Relaxed point defects in Sc2Ge2O7 (Fd-3m)

Each is one defect in a periodic cell, named by the atoms that it adds and removes. Nearby atoms may have rearranged, and its site needn't be the most stable one. Unless it was free, the lattice is the bulk crystal's, which may come from another functional.

One O vacancy (Ge16O55Sc16, charge +2), loosely relaxed in r2SCAN:
87
Lattice="0 9.6071 0 -9.6071 0 0 0 0 9.6071" pbc="T T T"
Sc -9.597 0.011 0.006
Ge -2.39 2.394 0.004
Ge -7.2 7.228 0.017
Sc -2.352 7.178 0.005
O -1.205 3.612 0.794
O -6.026 8.569 0.857
O -8.33 1.201 1.199
O -1.575 1.201 1.2
O -3.633 3.153 1.19
O -8.396 4.027 1.158
O -6.378 6.003 1.199
O -3.588 6.002 1.199
O -0.798 6.004 1.201
O -8.391 7.98 1.243
O -3.618 8.845 1.194
O -6.032 3.436 1.544
O -1.198 8.398 1.605
Ge -2.389 0.003 2.392
Sc -9.598 2.39 2.391
Ge -7.201 4.779 2.381
Sc -2.348 4.839 2.4
Ge -0.009 7.18 2.41
Ge -4.745 2.519 2.517
Sc -4.782 7.176 2.451
Sc -7.376 9.49 2.517
O -3.632 1.191 3.145
O -8.401 5.983 3.192
O -6.028 1.544 3.441
O -1.205 0.795 3.61
O -7.993 3.562 3.561
O -3.945 3.644 3.643
O -1.183 3.593 3.592
O -5.983 5.537 3.567
O -1.211 6.394 3.599
O -8.845 8.38 3.628
O -6.021 8.362 3.642
O -3.184 8.411 3.59
O -8.396 1.159 4.027
O -3.625 6.03 4.02
Ge -7.202 2.382 4.779
Sc -2.35 2.401 4.835
Sc -9.601 4.793 4.794
Ge -4.804 4.818 4.819
Sc -7.216 7.183 4.831
Ge -2.401 7.203 4.804
Sc -4.78 9.557 4.818
Ge -0.013 9.598 4.827
O -5.984 3.568 5.537
O -1.212 8.408 5.613
O -6.379 1.199 6.003
O -3.588 1.2 5.999
O -0.799 1.201 6.004
O -8.402 3.193 5.982
O -3.624 4.019 6.029
O -8.429 6.004 6.005
O -5.645 6.002 6.002
O -1.614 6.003 6.002
O -3.627 7.986 5.973
O -8.404 8.815 6.025
O -1.211 3.6 6.393
O -5.987 8.435 6.466
Ge -7.202 0.017 7.227
Sc -2.352 0.001 7.17
Sc -4.78 2.448 7.181
Ge -0.01 2.41 7.179
Sc -7.213 4.83 7.182
Ge -2.402 4.805 7.202
Sc -9.605 7.212 7.216
Ge -4.805 7.186 7.185
O -8.392 1.242 7.978
O -3.628 5.973 7.985
O -1.2 1.606 8.397
O -8.845 3.628 8.38
O -6.019 3.641 8.363
O -3.184 3.592 8.411
O -1.211 5.613 8.406
O -5.988 6.467 8.434
O -7.993 8.447 8.446
O -3.947 8.36 8.356
O -1.185 8.416 8.415
O -6.026 0.855 8.566
O -3.624 1.2 8.849
O -8.403 6.025 8.816
Sc -7.376 2.518 9.489
Ge -4.742 9.485 9.485
Sc -4.774 4.819 9.554
Ge -0.013 4.828 9.598

One interstitial O atom (Ge16O57Sc16, charge -1, atomic moments summing to 0.9 μB), loosely relaxed in r2SCAN:
89
Lattice="0 9.6071 0 -9.6071 0 0 0 0 9.6071" pbc="T T T"
Sc -9.576 0.032 0.002
Sc -7.205 2.401 0.035
Ge -2.405 2.408 0.003
Ge -7.199 7.201 0.002
Sc -4.791 4.819 0.083
O -1.246 3.654 0.789
O -5.953 8.361 0.789
O -3.399 6.205 0.999
O -0.726 6.074 1.13
O -3.535 8.878 1.132
O -5.61 1.145 1.224
O -8.403 1.204 1.225
O -1.577 1.232 1.211
O -3.621 3.079 1.22
O -8.461 3.996 1.224
O -6.529 5.985 1.219
O -8.375 8.03 1.211
O -1.152 8.454 1.586
O -6.129 3.477 1.653
O -4.491 5.119 2.087
Ge -4.829 2.355 2.428
Sc -0.03 2.42 2.397
Ge -7.252 4.778 2.427
Sc -2.487 4.815 2.387
Sc -4.786 7.125 2.385
Ge 0 7.212 2.389
Sc -7.187 9.575 2.395
Ge -2.394 9.606 2.389
O -3.626 1.145 3.208
O -8.461 5.981 3.208
O -1.22 0.791 3.616
O -6.028 1.563 3.626
O -8.043 3.578 3.627
O -1.243 3.605 3.6
O -1.246 6.414 3.55
O -8.815 8.387 3.615
O -6.001 8.363 3.599
O -3.191 8.36 3.55
O -4.053 3.478 3.727
O -6.129 5.552 3.728
O -8.421 1.187 4.02
O -3.621 5.985 4.126
Ge -7.224 2.382 4.823
Sc -2.435 2.401 4.802
Sc -0.031 4.81 4.783
Sc -7.204 7.17 4.802
Ge -2.405 7.201 4.796
Sc -4.8 9.577 4.786
Ge -0.005 9.601 4.803
Ge -4.829 4.777 4.85
O -6.027 3.577 5.642
O -1.207 8.4 5.576
O -6.421 1.185 6.018
O -3.627 1.204 6
O -0.799 1.19 6.014
O -8.419 3.185 6.02
O -8.402 5.979 6
O -1.576 5.992 5.972
O -3.614 8.03 5.972
O -8.416 8.807 6.014
O -3.626 3.996 6.059
O -5.611 5.98 6.06
O -1.219 3.588 6.413
O -6.018 8.386 6.413
Sc -2.405 0.03 7.172
Sc -4.796 2.421 7.236
Ge -0.006 2.401 7.211
Sc -7.187 4.805 7.235
Ge -2.394 4.815 7.205
Sc -9.573 7.202 7.173
Ge -4.791 7.212 7.205
Ge -7.205 9.601 7.211
O -3.533 6.074 7.932
O -8.417 1.189 8.004
O -1.123 8.482 8.327
O -6.018 0.791 8.425
O -1.207 1.626 8.412
O -8.815 3.588 8.425
O -6.001 3.604 8.45
O -1.151 5.617 8.356
O -7.98 8.399 8.411
O -3.989 8.455 8.356
O -3.193 3.654 8.45
O -5.951 6.415 8.452
O -3.613 1.232 8.782
O -8.374 5.992 8.78
Sc -2.299 7.303 9.503
Ge -4.791 -0.001 9.599
Ge 0.001 4.815 9.599
